Relaxed point defects in TiSbIr (F-43m)

Each is one defect in a periodic cell, named by the atoms that it adds and removes. Nearby atoms may have rearranged, and its site needn't be the most stable one. Unless it was free, the lattice is the bulk crystal's, which may come from another functional.

One interstitial H atom (HIr16Sb16Ti16, charge +1), relaxed in r2SCAN+rVV10:
49
Lattice="-6.1193 6.1193 -6.1193 6.1193 6.1193 -6.1193 -6.1193 -6.1193 -6.1193" pbc="T T T"
Sb -6.095 6.117 -15.294
Ir -4.576 4.578 -13.766
Ti -9.122 3.063 -12.267
Sb -9.172 -0.002 -12.215
Sb -6.094 3.041 -12.228
Ti -3.069 3.037 -12.228
Ti -6.106 6.101 -12.231
Sb -3.047 6.093 -12.218
Ti -3.043 9.152 -12.2
Ir -7.645 -1.541 -10.696
Ir -4.575 1.511 -10.696
Ir -7.627 4.56 -10.698
Ir -1.521 4.561 -10.691
Ir -4.576 7.628 -10.695
Ir -1.505 10.699 -10.697
Ti -9.16 -0.016 -9.16
Sb -6.098 -0.027 -9.167
Ti -3.043 -0.018 -9.167
Ti -6.079 3.033 -9.161
Sb -3.055 3.041 -9.16
Sb -6.103 6.093 -9.17
Ti -3.047 6.101 -9.163
Sb 0.013 6.098 -9.161
Sb -3.039 9.159 -9.176
Ti 0.016 9.163 -9.17
Sb -9.079 3.052 -9.078
Ti -0.027 3.062 -9.123
Ir -4.569 -1.559 -7.643
Ir -7.613 1.483 -7.615
Ir -1.513 1.515 -7.638
Ir -4.576 4.579 -7.625
Ir 1.54 4.559 -7.628
Ir -1.518 7.635 -7.634
Sb -6.188 -3.068 -6.189
Ti -6.098 -0.027 -6.1
Sb -3.041 -0.021 -6.106
Sb -6.098 3.039 -6.098
Ti -3.051 3.044 -6.104
Sb 0.01 3.04 -6.093
Ti -6.113 6.105 -6.115
Ti 0.01 6.101 -6.108
Sb 3.068 6.093 -6.103
Ir -4.574 -4.512 -4.575
H -4.571 -2.879 -4.579
Ir -4.574 1.503 -4.576
Ti -3.053 -0.024 -3.053
Sb -3.051 3.038 -3.051
Ti 0.012 3.037 -3.069
Ir -1.536 1.484 -1.537

One interstitial H atom (HIr36Sb36Ti36, charge -1), loosely relaxed in r2SCAN+rVV10:
109
Lattice="0 -6.1193 12.2387 12.2387 0 6.1193 -6.1193 12.2387 0" pbc="T T T"
Ti -0.002 0 0.004
Ir 1.533 1.528 1.53
Ir -1.531 4.589 1.532
Ti -0.002 3.058 3.049
Sb 0.003 -0.007 3.069
Ti 3.056 0 3.061
Sb 3.062 3.058 3.06
Ti -3.061 6.12 3.062
Sb -0.001 6.121 3.06
Sb -3.066 9.181 3.063
Ti -0.003 9.179 3.054
Ir 1.527 -1.529 4.591
Ir -1.529 1.537 4.552
Ir 4.596 1.528 4.587
Ir 1.539 4.597 4.583
Ir -1.532 7.654 4.585
Ir 4.589 7.651 4.591
Ir 1.529 10.709 4.587
Sb 0.001 -3.049 6.114
Sb 3.055 -0.009 6.107
Ti 6.119 0.002 6.116
Sb 9.176 -0.002 6.117
Sb 0.015 3.071 6.107
Ti 3.079 3.057 6.122
Sb 6.123 3.062 6.118
Ti 9.18 3.062 6.119
Sb -3.069 6.117 6.11
Ti -0.002 6.131 6.119
Sb 3.061 6.118 6.12
Ti 6.121 6.122 6.12
Sb 9.167 6.111 6.121
Ti -3.065 9.181 6.119
Sb -0.002 9.178 6.115
Ti 3.059 9.18 6.118
Sb 6.119 9.179 6.123
Ti -0.067 0.078 6.196
Ti -2.997 3.004 6.177
Ir 4.593 -1.531 7.646
Ir 1.587 1.528 7.648
Ir 7.647 1.53 7.646
Ir -1.532 4.633 7.64
Ir -4.593 7.65 7.648
Ir 1.531 7.651 7.648
Ir 4.587 10.708 7.649
H -1.41 1.561 7.664
Ir 4.593 4.593 7.651
Ir 7.644 7.649 7.654
Ti -0.076 2.972 9.094
Ti -0.004 -3.072 9.179
Sb 3.061 -3.061 9.177
Sb 0.013 -0.015 9.192
Ti 3.076 0.002 9.175
Sb 6.123 -0.004 9.178
Ti 9.183 0.004 9.171
Sb -3.066 3.066 9.188
Sb 3.055 3.067 9.186
Ti 6.121 3.058 9.181
Sb 9.169 3.065 9.185
Ti -3.058 6.129 9.173
Sb 0.007 6.105 9.182
Ti 3.059 6.117 9.178
Sb 6.12 6.116 9.185
Ti 0 9.175 9.175
Sb 3.059 9.175 9.181
Ti 6.116 9.18 9.185
Ir 1.537 -1.537 10.715
Ir 7.648 -1.535 10.707
Ir -1.535 1.519 10.75
Ir 4.594 1.53 10.71
Ir -4.593 4.592 10.713
Ir 1.53 4.587 10.706
Ir 7.649 4.59 10.711
Ir -1.527 7.647 10.708
Ir 4.589 7.648 10.711
Sb -0.001 -3.063 12.239
Ti 3.063 -3.064 12.24
Sb 6.121 -3.065 12.238
Ti 9.181 -3.072 12.243
Sb 3.06 -0.002 12.239
Ti 6.114 0.002 12.242
Sb 9.173 -0.009 12.234
Sb 0.003 3.062 12.223
Ti 3.059 3.057 12.234
Sb 6.128 3.064 12.236
Sb -3.06 6.116 12.238
Ti 0 6.114 12.232
Sb 3.057 6.111 12.234
Ti 6.117 6.119 12.241
Ti -0.003 0 12.25
Ti -3.059 3.054 12.251
Ir 7.65 -4.595 13.768
Ir 10.706 -1.568 13.778
Ir 4.592 -1.533 13.769
Ir 1.531 1.532 13.767
Ir 7.622 1.529 13.773
Ir -1.529 4.587 13.768
Ir 4.587 4.59 13.768
Ti 6.123 -3.059 15.296
Sb 9.169 -3.059 15.305
Ti 3.064 0.002 15.295
Sb 6.124 -0.006 15.305
Ti 9.232 0.048 15.254
Sb 3.057 3.058 15.297
Ti 6.112 3.057 15.297
Sb -0.002 6.116 15.294
Ti 3.058 6.118 15.294
Sb 6.116 6.116 15.299
Ir 10.706 -4.592 16.831
Ir 7.65 -1.529 16.828
